Relaxed surfaces of Ac3La8Cr4ThN20 (P4)

Miller indices refer to the conventional cell with roughly a = 6.9 Å, c = 11.4 Å. A slab's termination, or an adsorbate's site, needn't be the most stable one. Unless it was free, the lattice is the bulk crystal's, which may come from another functional.

A (100) slab with Ac2Cr2La2N8 beyond the crystal's formula (Ac8Cr10La18N48Th2), relaxed in r2SCAN:
86
Lattice="6.9035 0 0 0 11.3341 0 0 0 31.9963" pbc="T T F"
La 4.424 8.559 7.988
N 2.588 10.303 8.23
N 2.611 6.834 8.317
N 4.881 0.825 8.455
N 4.866 4.951 8.491
N 6.489 8.509 9.008
Cr 3.572 0.005 9.178
Ac 0.169 5.976 9.176
Ac 0.134 11.095 9.204
Cr 3.573 5.75 9.25
La 4.571 2.88 10.001
N 2.631 1.16 10.074
N 2.611 4.599 10.115
La 2.3 8.545 10.35
N 4.291 10.167 10.293
N 4.255 6.823 10.455
La 1.384 2.888 11.401
N 6.176 4.541 11.398
La 5.67 8.535 11.44
N 6.081 1.155 11.451
N 0.992 6.812 11.589
N 0.998 10.291 11.6
Cr 0.02 0.085 12.514
N 3.482 2.931 12.523
Cr 0.028 5.66 12.476
Ac 3.472 0.081 12.558
Th 3.423 5.865 12.599
N 3.401 8.292 12.69
N 5.82 6.626 13.406
N 0.98 1.135 13.497
N 1.069 4.687 13.452
N 5.898 10.38 13.463
La 5.673 2.906 13.668
La 1.19 8.566 13.785
La 2.247 2.902 14.826
La 4.657 8.552 14.832
N 4.416 1.144 15.035
N 4.373 4.652 14.982
N 2.484 6.769 15.026
N 2.492 10.32 15.034
Ac 0 0.112 15.998
Cr 3.452 0.068 15.998
N 0 2.943 15.998
Ac 0 5.685 15.998
Cr 3.452 5.707 15.998
N 0 8.497 15.998
N 2.487 1.144 16.961
N 2.531 4.652 17.015
N 4.419 6.769 16.97
N 4.411 10.32 16.962
La 4.656 2.902 17.17
La 2.246 8.552 17.164
La 5.713 8.566 18.211
La 1.23 2.906 18.329
N 5.923 1.135 18.499
N 5.834 4.687 18.544
N 1.006 10.38 18.533
N 1.083 6.626 18.59
N 3.502 8.292 19.306
Ac 3.431 0.081 19.438
Th 3.48 5.865 19.397
Cr 6.884 0.085 19.482
N 3.421 2.931 19.474
Cr 6.875 5.66 19.521
N 5.911 6.812 20.408
N 5.905 10.291 20.396
N 0.822 1.155 20.545
La 5.519 2.888 20.595
N 0.727 4.541 20.599
La 1.234 8.535 20.556
N 2.648 6.823 21.542
La 4.603 8.545 21.646
N 2.612 10.167 21.703
N 4.273 1.16 21.923
N 4.292 4.599 21.882
La 2.332 2.88 21.996
Cr 3.331 5.75 22.746
Cr 3.332 0.005 22.819
Ac 6.734 5.976 22.821
Ac 6.769 11.095 22.793
N 0.414 8.509 22.988
N 2.023 0.825 23.541
N 2.038 4.951 23.506
N 4.293 6.834 23.679
N 4.315 10.303 23.766
La 2.479 8.559 24.008

A (100) slab with Ac2Cr2La4N10 beyond the crystal's formula (Ac5Cr6La12N30Th), relaxed in r2SCAN:
54
Lattice="6.9035 0 0 0 11.3341 0 0 0 27.1939" pbc="T T F"
La 5.616 2.889 8.238
La 1.284 8.534 8.238
N 4.655 0.988 9.289
N 4.612 4.755 9.348
N 2.269 10.427 9.282
N 2.279 6.667 9.353
N 6.821 2.91 9.986
N 0.088 8.537 9.993
Cr 3.456 0.044 10.144
Cr 3.452 5.714 10.223
Ac 0.015 0.055 10.339
Ac 6.899 5.709 10.356
N 2.589 1.126 11.176
N 4.303 10.3 11.206
La 4.501 2.882 11.324
N 2.607 4.677 11.319
N 4.315 6.763 11.288
La 2.403 8.547 11.318
La 1.238 2.884 12.349
La 5.682 8.556 12.33
N 5.963 1.115 12.618
N 0.967 6.774 12.634
N 0.966 10.312 12.639
N 5.916 4.661 12.65
Cr 0 0.048 13.597
Ac 3.452 0.072 13.597
N 3.452 2.934 13.597
Cr 0 5.717 13.597
Th 3.452 5.773 13.597
N 3.452 8.316 13.597
N 0.988 4.661 14.544
N 0.94 1.115 14.575
N 5.936 6.774 14.56
N 5.937 10.312 14.555
La 5.665 2.884 14.845
La 1.222 8.556 14.864
La 2.403 2.882 15.87
N 4.296 4.677 15.875
N 2.588 6.763 15.906
La 4.5 8.547 15.875
N 4.314 1.126 16.018
N 2.601 10.3 15.988
Ac 0.005 5.709 16.838
Ac 6.888 0.055 16.854
Cr 3.447 0.044 17.05
Cr 3.452 5.714 16.971
N 0.082 2.91 17.208
N 6.815 8.537 17.201
N 2.292 4.755 17.846
N 4.624 6.667 17.841
N 2.249 0.988 17.904
N 4.634 10.427 17.911
La 1.288 2.889 18.956
La 5.619 8.534 18.956

A (100) slab with Ac2Cr2La4N10 beyond the crystal's formula (Ac5Cr6La12N30Th), relaxed in r2SCAN:
54
Lattice="6.9035 0 0 0 11.3341 0 0 0 25.1151" pbc="T T F"
La 2.01 3.176 7.835
La 4.866 8.9 7.822
N 4.882 0.084 7.993
N 1.939 5.668 7.988
N 4.418 4.515 8.323
N 2.371 10.28 8.297
Cr 3.315 5.61 8.998
Cr 3.524 11.288 9.021
N 0.279 3.175 9.123
N 6.606 8.831 9.095
Ac 0.183 0.105 9.248
Ac 6.644 5.764 9.223
N 4.133 7.116 9.4
N 2.741 1.45 9.59
La 2.144 8.582 10.135
La 4.698 2.943 10.212
N 4.061 10.255 10.338
N 2.809 4.713 10.438
La 1.314 2.963 11.38
N 0.758 6.894 11.435
La 5.541 8.612 11.387
N 6.041 1.178 11.501
N 1.054 10.411 11.639
N 5.752 4.826 11.699
Cr 0 0.12 12.558
Ac 3.452 0.16 12.558
N 3.452 2.735 12.558
Th 3.452 5.684 12.558
Cr 0 5.843 12.558
N 3.452 8.005 12.558
N 1.151 4.826 13.416
N 5.849 10.411 13.476
N 0.863 1.178 13.614
La 5.59 2.963 13.735
N 6.146 6.894 13.68
La 1.362 8.612 13.728
N 4.095 4.713 14.677
N 2.842 10.255 14.777
La 2.206 2.943 14.903
La 4.76 8.582 14.98
N 4.162 1.45 15.526
N 2.771 7.116 15.715
Ac 6.72 0.105 15.867
Ac 0.26 5.764 15.892
N 6.624 3.175 15.992
N 0.297 8.831 16.021
Cr 3.589 5.61 16.117
Cr 3.379 11.288 16.094
N 2.486 4.515 16.792
N 4.532 10.28 16.819
N 2.021 0.084 17.123
N 4.964 5.668 17.127
La 4.893 3.176 17.28
La 2.037 8.9 17.293

A (100) slab with Ac4Cr4La10N20 beyond the crystal's formula (Ac10Cr12La26N60Th2), relaxed in r2SCAN:
110
Lattice="11.3341 0 0 0 13.807 0 0 0 27.1742" pbc="T T F"
La 8.497 12.508 7.96
La 8.907 2.312 8.646
La 3.154 4.849 8.844
N 0.118 2.084 9.022
N 5.631 4.91 9.047
N 0.206 8.954 9.02
La 3.094 11.681 9.025
La 8.748 8.968 9.052
N 4.832 9.384 9.193
N 10.15 11.431 9.213
N 6.709 11.695 9.22
N 4.46 2.488 9.429
N 10.248 4.525 9.39
N 8.791 0.25 9.637
Cr 11.259 10.275 10.005
Cr 11.302 3.379 10.1
Cr 5.606 3.554 10.071
N 3.133 6.621 10.113
Cr 5.765 10.441 10.101
N 3.156 13.517 10.11
Ac 5.789 0.229 10.208
N 8.728 7.161 10.174
N 7.138 2.7 10.339
Ac 0.072 6.732 10.292
Ac 5.721 7.11 10.273
Ac 0.051 13.691 10.265
N 1.458 4.169 10.668
N 1.355 11.134 10.655
N 6.949 9.528 11.02
La 8.551 4.707 11.22
La 2.904 9.044 11.189
N 4.63 11.16 11.231
La 2.968 2.22 11.31
N 10.196 9.652 11.287
La 8.534 11.596 11.324
N 10.296 2.765 11.401
N 4.795 4.062 11.558
La 8.573 1.371 12.365
La 2.958 5.608 12.427
La 2.937 12.516 12.401
N 6.892 13.087 12.422
N 6.828 6.082 12.52
N 1.216 7.77 12.532
La 8.587 8.204 12.461
N 1.152 0.885 12.552
N 10.355 12.79 12.632
N 10.423 5.845 12.663
N 4.677 7.984 12.686
N 4.833 1.177 12.768
Th 5.67 10.292 13.428
N 8.009 3.394 13.478
Ac 0.167 10.341 13.522
N 2.767 10.352 13.476
Cr 0.092 0 13.587
Cr 5.826 0 13.587
Cr 0.121 6.903 13.587
Cr 5.782 6.903 13.587
Ac 0.167 3.466 13.652
N 2.767 3.455 13.698
Th 5.67 3.515 13.747
N 8.009 10.413 13.696
N 4.833 12.63 14.406
N 10.355 1.017 14.542
N 4.677 5.823 14.488
N 10.423 7.962 14.511
N 1.216 6.037 14.642
N 1.152 12.922 14.622
La 8.587 5.603 14.713
N 6.828 7.725 14.655
La 2.958 8.199 14.747
N 6.892 0.72 14.753
La 2.937 1.291 14.773
La 8.573 12.436 14.809
N 4.795 9.745 15.616
N 10.296 11.042 15.773
La 8.534 2.211 15.85
N 4.63 2.647 15.943
N 10.196 4.155 15.887
La 2.968 11.587 15.865
La 2.904 4.763 15.985
La 8.551 9.1 15.955
N 6.949 4.279 16.154
N 1.355 2.673 16.519
N 1.458 9.638 16.507
N 7.138 11.107 16.836
Ac 0.051 0.116 16.909
Ac 5.721 6.697 16.901
Ac 0.072 7.075 16.882
N 8.728 6.646 17
Ac 5.789 13.578 16.967
N 3.156 0.29 17.064
Cr 5.765 3.366 17.073
N 3.133 7.186 17.061
Cr 5.606 10.253 17.103
Cr 11.302 10.428 17.075
Cr 11.259 3.532 17.169
N 8.791 13.557 17.538
N 4.46 11.319 17.745
N 10.248 9.282 17.784
N 6.709 2.112 17.955
N 10.15 2.376 17.961
N 4.832 4.423 17.981
La 3.094 2.126 18.149
La 8.748 4.839 18.122
N 5.631 8.897 18.128
N 0.206 4.853 18.155
N 0.118 11.723 18.152
La 3.154 8.958 18.33
La 8.907 11.495 18.528
La 8.497 1.299 19.214

A (100) slab with Ac4Cr4La8N18 beyond the crystal's formula (Ac7Cr8La16N38Th), relaxed in r2SCAN:
70
Lattice="6.9035 0 0 0 11.3341 0 0 0 31.591" pbc="T T F"
N 5.683 0.992 8.282
N 1.225 10.439 8.281
Cr 0.002 0.05 9.018
Ac 3.456 0.044 9.028
N 0.861 1.229 10.038
La 5.795 2.781 10.004
La 1.105 8.65 9.985
N 6.044 10.2 10.032
N 4.327 1.257 11.271
La 2.198 2.863 11.251
La 4.709 8.563 11.251
N 2.59 10.158 11.26
N 4.543 4.725 11.44
N 2.326 6.68 11.448
N 0.09 3.034 12.243
Cr 3.448 0.044 12.278
N 6.824 8.444 12.265
Ac 0 0.048 12.355
Cr 3.448 5.711 12.354
Ac 6.892 5.713 12.536
N 2.429 1.1 13.211
N 4.438 10.321 13.255
N 2.595 4.616 13.421
N 4.341 6.831 13.358
La 4.663 2.905 13.509
La 2.223 8.53 13.481
La 1.245 2.873 14.638
La 5.682 8.57 14.619
N 5.971 1.128 14.808
N 0.976 6.779 14.831
N 5.887 4.668 14.86
N 0.999 10.288 14.864
Cr 0 0.046 15.795
Ac 3.452 0.109 15.795
N 3.452 2.771 15.795
Cr 0 5.718 15.795
Th 3.452 5.86 15.795
N 3.452 8.219 15.795
N 1.017 4.668 16.731
N 5.904 10.288 16.727
N 0.933 1.128 16.783
N 5.928 6.779 16.76
La 5.659 2.873 16.953
La 1.222 8.57 16.972
La 2.24 2.905 18.082
La 4.68 8.53 18.11
N 4.309 4.616 18.17
N 2.563 6.831 18.233
N 2.465 10.321 18.336
N 4.475 1.1 18.38
Ac 0.012 5.713 19.055
Ac 0 0.048 19.236
Cr 3.456 5.711 19.237
Cr 3.456 0.044 19.313
N 6.813 3.034 19.348
N 0.08 8.444 19.326
N 4.578 6.68 20.143
N 2.361 4.725 20.15
N 2.576 1.257 20.32
La 4.705 2.863 20.34
La 2.195 8.563 20.34
N 4.314 10.158 20.331
N 6.042 1.229 21.553
La 1.108 2.781 21.587
La 5.799 8.65 21.606
N 0.859 10.2 21.559
Ac 3.447 0.044 22.563
Cr 6.902 0.05 22.573
N 1.22 0.992 23.309
N 5.679 10.439 23.31

A (100) slab with AcCr2La4N10Th beyond the crystal's formula (Ac4Cr6La12N30Th2), relaxed in r2SCAN:
54
Lattice="6.9035 0 0 0 11.3341 0 0 0 27.2176" pbc="T T F"
La 4.691 2.954 8.256
La 2.212 8.447 8.266
N 5.734 1.026 9.275
N 1.255 6.569 9.313
N 1.252 10.361 9.336
N 5.563 4.849 9.379
N 3.508 2.921 10.031
N 3.433 8.16 10.028
Cr 0.016 0.04 10.129
Cr 6.885 5.714 10.178
Ac 3.464 0.121 10.35
Th 3.43 5.77 10.448
N 0.875 1.105 11.175
N 0.851 4.628 11.196
N 6.064 6.803 11.225
N 6.023 10.32 11.159
La 5.855 2.876 11.328
La 1.052 8.557 11.342
La 2.207 2.873 12.356
La 4.698 8.568 12.351
N 4.405 1.118 12.641
N 4.349 4.667 12.56
N 2.523 6.76 12.59
N 2.537 10.301 12.602
Cr 3.452 0.043 13.609
Ac 0 0.052 13.609
N 0 2.897 13.609
Ac 0 5.712 13.609
Cr 3.452 5.71 13.609
N 0 8.566 13.609
N 2.498 1.118 14.577
N 4.38 6.76 14.628
N 4.367 10.301 14.615
N 2.554 4.667 14.658
La 4.696 2.873 14.862
La 2.205 8.568 14.867
La 1.049 2.876 15.889
La 5.852 8.557 15.875
N 6.029 1.105 16.042
N 6.052 4.628 16.022
N 0.84 6.803 15.993
N 0.88 10.32 16.059
Th 3.473 5.77 16.77
Ac 3.439 0.121 16.868
Cr 0.018 5.714 17.04
Cr 6.887 0.04 17.089
N 3.396 2.921 17.187
N 3.471 8.16 17.189
N 1.341 4.849 17.839
N 1.169 1.026 17.943
N 5.649 6.569 17.904
N 5.651 10.361 17.881
La 2.212 2.954 18.962
La 4.692 8.447 18.952
